Relaxed crystal structures

CuGa5Se8 (P-4), relaxed in r2SCAN:
{"group": "P-4", "cell": {"a": 5.536, "c": 10.909}, "sites": [["Cu", "1a", 0, 0, 0], ["Ga", "1c", 0.5, 0.5, 0], ["Ga", "1b", 0, 0, 0.5], ["Ga", "1d", 0.5, 0.5, 0.5], ["Ga", "2g", 0, 0.5, 0.2334], ["Se", "4h", 0.264, 0.2338, 0.13], ["Se", "4h", 0.2601, 0.7615, 0.3667]]}

Cu2Ge4SiSe7 (Imm2), relaxed in r2SCAN:
{"group": "Imm2", "cell": {"a": 29.046, "b": 3.879, "c": 5.743}, "sites": [["Si", "2b", 0, 0.5, 0.238], ["Cu", "4c", 0.0609, 0, 0.6945], ["Ge", "4c", 0.1488, 0, 0.2838], ["Ge", "4c", 0.2029, 0.5, 0.7805], ["Se", "2a", 0, 0, -0.0217], ["Se", "4c", 0.0651, 0.5, 0.4459], ["Se", "4c", 0.143, 0, 0.828], ["Se", "4c", 0.2086, 0.5, 0.3264]]}

Cu3Al3Ge8Se14 (C2), relaxed in r2SCAN:
{"group": "C2", "cell": {"a": 29.169, "b": 5.775, "c": 7.924, "beta": 98.16}, "sites": [["Cu", "2a", 0, 0.25, 0], ["Al", "2b", 0, 0.2539, 0.5], ["Cu", "4c", 0.073, 0.7231, 0.284], ["Al", "4c", 0.0589, 0.7621, 0.7835], ["Ge", "4c", 0.1528, 0.3829, 0.3374], ["Ge", "4c", 0.1379, 0.3934, 0.8538], ["Ge", "4c", 0.1995, 0.8778, 0.0977], ["Ge", "4c", 0.2154, 0.8772, 0.5857], ["Se", "4c", 0.0079, 0.01, 0.2548], ["Se", "4c", 0.0661, 0.5021, 0.0213], ["Se", "4c", 0.066, 0.5039, 0.5443], ["Se", "4c", 0.1481, 0.9266, 0.3275], ["Se", "4c", 0.1347, 0.9482, 0.8229], ["Se", "4c", 0.2055, 0.4302, 0.1091], ["Se", "4c", 0.2175, 0.425, 0.6009]]}
